Relaxed structures from a DFT study of W at the Σ3 (110) twist grain boundary in bcc Mo

They can include metastable forms and reference structures, such as a clean host or a free molecule. Learned potentials proposed many of the starting structures, and made any amorphous part.

A bicrystal and its third vector (Mo155W), relaxed in r2SCAN:
156
Lattice="7.7178 5.4573 -0.0113 -7.7178 5.4573 0.0063 -1.3271 -1.0434 29.1145" pbc="T T T"
Mo -3.863 4.099 0.025
Mo 3.854 4.099 0.014
Mo -3.863 6.827 0.02
Mo 3.854 6.827 0.014
Mo -1.282 2.279 0.087
Mo 1.272 3.157 0.082
Mo -1.282 5.008 0.088
Mo 6.436 5.008 0.076
Mo -6.446 5.885 0.088
Mo 1.272 5.885 0.082
Mo -1.282 7.737 0.082
Mo 1.272 8.614 0.082
Mo -0.008 1.355 2.288
Mo 2.565 2.269 2.276
Mo -2.581 3.175 2.287
Mo -0.008 4.084 2.288
Mo -5.152 4.997 2.288
Mo 2.565 4.997 2.276
Mo -2.581 5.904 2.281
Mo 5.136 5.904 2.275
Mo -0.008 6.812 2.288
Mo 2.565 7.726 2.276
Mo -2.581 8.633 2.282
Mo -0.008 9.541 2.288
Mo -1.301 2.269 4.514
Mo 1.275 3.174 4.503
Mo -3.871 4.086 4.509
Mo 3.847 4.086 4.499
Mo -1.301 4.998 4.515
Mo 6.417 4.998 4.503
Mo -6.442 5.902 4.508
Mo 1.275 5.902 4.503
Mo -3.871 6.815 4.505
Mo 3.847 6.814 4.498
Mo -1.301 7.727 4.51
Mo 1.275 8.631 4.503
Mo -0.017 1.357 6.731
Mo 2.559 2.268 6.733
Mo -2.593 3.175 6.742
Mo -0.017 4.086 6.732
Mo -5.158 4.996 6.743
Mo 2.559 4.996 6.733
Mo -2.592 5.904 6.737
Mo 5.126 5.904 6.732
Mo -0.017 6.815 6.732
Mo 2.559 7.725 6.733
Mo -2.592 8.633 6.738
Mo -0.016 9.543 6.732
Mo -1.309 2.27 8.972
Mo 1.268 3.173 8.962
Mo -3.88 4.086 8.977
Mo 3.838 4.086 8.966
Mo -1.309 4.999 8.973
Mo 6.41 4.999 8.963
Mo -6.449 5.902 8.966
Mo 1.268 5.902 8.961
Mo -3.878 6.815 8.972
Mo 3.836 6.815 8.966
Mo -1.308 7.727 8.968
Mo 1.269 8.63 8.96
W -0.025 1.359 11.178
Mo 2.551 2.269 11.189
Mo -2.598 3.174 11.201
Mo -0.025 4.09 11.177
Mo -5.17 4.997 11.202
Mo 2.548 4.997 11.19
Mo -2.598 5.903 11.195
Mo 5.117 5.902 11.188
Mo -0.025 6.817 11.177
Mo 2.548 7.725 11.189
Mo -2.598 8.631 11.196
Mo -0.024 9.544 11.177
Mo -1.307 2.284 13.396
Mo 1.248 3.161 13.389
Mo -1.305 5.017 13.39
Mo 6.414 5.019 13.383
Mo -6.466 5.895 13.397
Mo 1.249 5.893 13.389
Mo -1.305 7.745 13.39
Mo 1.249 8.62 13.39
Mo -3.888 4.072 13.464
Mo 3.83 4.072 13.452
Mo -3.886 6.801 13.459
Mo 3.829 6.8 13.453
Mo -0.037 1.3 15.687
Mo -0.037 4.029 15.686
Mo 5.1 4.928 15.746
Mo -0.037 6.758 15.686
Mo -0.037 9.487 15.686
Mo -2.62 2.201 15.76
Mo -5.176 3.087 15.765
Mo 2.542 3.087 15.753
Mo -2.618 4.927 15.753
Mo -5.175 5.813 15.761
Mo 2.542 5.815 15.754
Mo -2.619 7.657 15.754
Mo 1.239 2.193 17.949
Mo 1.239 4.922 17.948
Mo 1.239 7.65 17.949
Mo -1.331 0.37 17.96
Mo -1.33 3.099 17.96
Mo -3.903 4.009 17.971
Mo 3.815 4.009 17.959
Mo -6.479 4.922 17.955
Mo -1.33 5.827 17.955
Mo -3.903 6.738 17.965
Mo 3.815 6.737 17.958
Mo -1.331 8.556 17.955
Mo -0.053 1.281 20.168
Mo -2.62 2.193 20.185
Mo -5.196 3.097 20.184
Mo 2.521 3.097 20.172
Mo -0.053 4.01 20.167
Mo -2.62 4.922 20.18
Mo 5.098 4.922 20.174
Mo -5.197 5.826 20.179
Mo 2.521 5.826 20.172
Mo -0.053 6.738 20.167
Mo -2.62 7.65 20.18
Mo -0.053 9.467 20.167
Mo -1.341 0.37 22.423
Mo -3.915 1.282 22.418
Mo 1.226 2.186 22.405
Mo -1.341 3.098 22.423
Mo -3.915 4.011 22.418
Mo 3.803 4.011 22.406
Mo -6.491 4.915 22.411
Mo 1.227 4.915 22.405
Mo -1.341 5.827 22.418
Mo -3.915 6.739 22.413
Mo 1.226 7.644 22.405
Mo -1.341 8.556 22.417
Mo -0.063 1.281 24.63
Mo -2.633 2.186 24.641
Mo -5.208 3.099 24.631
Mo 2.51 3.099 24.62
Mo -7.781 4.009 24.641
Mo -0.063 4.009 24.63
Mo -2.633 4.915 24.636
Mo 5.085 4.915 24.63
Mo -5.208 5.828 24.626
Mo 2.51 5.828 24.62
Mo -0.063 6.738 24.63
Mo -2.633 7.644 24.636
Mo -3.936 1.292 26.836
Mo 1.226 2.179 26.831
Mo -3.935 4.021 26.836
Mo 3.782 4.021 26.825
Mo -6.492 4.908 26.837
Mo 1.226 4.908 26.831
Mo -3.936 6.75 26.831
Mo 1.226 7.637 26.831
Mo -1.356 0.352 26.904
Mo -1.356 3.08 26.904
Mo -1.356 5.809 26.899
Mo -1.356 8.538 26.899

A bicrystal and its third vector (Mo77W), relaxed in r2SCAN:
78
Lattice="7.7178 0 -0.0037 0 5.4573 0.0025 -1.3078 -1.0164 29.1074" pbc="T T T"
Mo 3.857 1.385 0.011
Mo 3.857 4.113 0.01
Mo 1.273 0.454 0.079
Mo 6.44 2.306 0.077
Mo 1.273 3.183 0.08
Mo 6.44 5.034 0.077
Mo 5.141 0.469 2.271
Mo -0.003 1.378 2.286
Mo 2.57 2.291 2.271
Mo 5.142 3.197 2.272
Mo -0.003 4.107 2.285
Mo 2.57 5.019 2.272
Mo 1.284 0.467 4.499
Mo 3.855 1.379 4.494
Mo 6.425 2.292 4.5
Mo 1.283 3.196 4.5
Mo 3.855 4.108 4.494
Mo 6.425 5.021 4.5
Mo 5.136 0.469 6.728
Mo -0.006 1.379 6.728
Mo 2.57 2.289 6.729
Mo 5.135 3.198 6.728
Mo -0.006 4.108 6.729
Mo 2.571 5.017 6.729
Mo 1.282 0.465 8.957
Mo 3.852 1.379 8.963
Mo 6.422 2.291 8.958
Mo 1.281 3.193 8.959
Mo 3.851 4.108 8.964
Mo 6.423 5.021 8.959
Mo 5.134 0.465 11.187
W -0.008 1.38 11.175
Mo 2.567 2.289 11.186
Mo 5.137 3.194 11.189
Mo -0.008 4.108 11.173
Mo 2.564 5.018 11.189
Mo 6.434 -0.42 13.381
Mo 1.269 0.456 13.387
Mo 6.431 2.302 13.383
Mo 1.266 3.179 13.385
Mo 3.85 1.365 13.452
Mo 3.85 4.094 13.45
Mo 5.124 -0.493 15.744
Mo -0.013 1.333 15.683
Mo 5.122 2.238 15.746
Mo 2.566 3.126 15.749
Mo -0.013 4.061 15.682
Mo 2.568 0.395 15.751
Mo 1.266 -0.5 17.945
Mo 6.414 0.406 17.944
Mo 1.266 2.228 17.944
Mo 6.414 3.134 17.944
Mo 3.842 1.317 17.954
Mo 3.841 4.045 17.955
Mo 5.127 -0.5 20.169
Mo 2.551 0.404 20.168
Mo -0.023 1.317 20.162
Mo 5.127 2.228 20.169
Mo 2.551 3.132 20.168
Mo -0.023 4.045 20.162
Mo 1.258 -0.507 22.4
Mo 6.408 0.405 22.407
Mo 3.834 1.317 22.401
Mo 1.258 2.222 22.401
Mo 6.408 3.133 22.407
Mo 3.834 4.046 22.401
Mo 5.119 -0.506 24.625
Mo 2.544 0.404 24.615
Mo -0.029 1.316 24.625
Mo 5.119 2.222 24.625
Mo 2.544 3.133 24.615
Mo -0.029 4.045 24.626
Mo 1.263 -0.516 26.823
Mo 3.818 1.323 26.82
Mo 1.263 2.212 26.823
Mo 3.818 4.051 26.819
Mo 6.399 0.396 26.888
Mo 6.399 3.125 26.887

A bicrystal and its third vector (Mo38W), relaxed in r2SCAN:
39
Lattice="7.7178 0 -0.0058 0 2.7287 0.0011 -1.3159 -1.018 29.1128" pbc="T T T"
Mo 3.856 1.382 0.01
Mo 1.273 0.446 0.079
Mo 6.439 2.298 0.076
Mo 5.139 0.462 2.272
Mo -0.006 1.372 2.287
Mo 2.568 2.285 2.272
Mo 1.28 0.462 4.499
Mo 3.851 1.374 4.493
Mo 6.421 2.286 4.501
Mo 5.13 0.464 6.728
Mo -0.011 1.374 6.727
Mo 2.566 2.283 6.728
Mo 1.276 0.459 8.956
Mo 3.845 1.374 8.963
Mo 6.415 2.288 8.957
Mo 5.126 0.459 11.188
W -0.016 1.375 11.173
Mo 2.558 2.287 11.188
Mo 6.422 -0.427 13.384
Mo 1.258 0.448 13.389
Mo 3.84 1.362 13.455
Mo 5.111 -0.488 15.749
Mo -0.026 1.335 15.686
Mo 2.555 0.399 15.755
Mo 1.252 -0.496 17.949
Mo 6.401 0.409 17.949
Mo 3.829 1.32 17.96
Mo 5.114 -0.497 20.174
Mo 2.537 0.408 20.171
Mo -0.037 1.32 20.166
Mo 1.244 -0.502 22.403
Mo 6.394 0.409 22.411
Mo 3.821 1.321 22.405
Mo 5.105 -0.502 24.628
Mo 2.529 0.409 24.617
Mo -0.043 1.321 24.628
Mo 1.247 -0.51 26.827
Mo 3.803 1.329 26.822
Mo 6.384 0.397 26.89
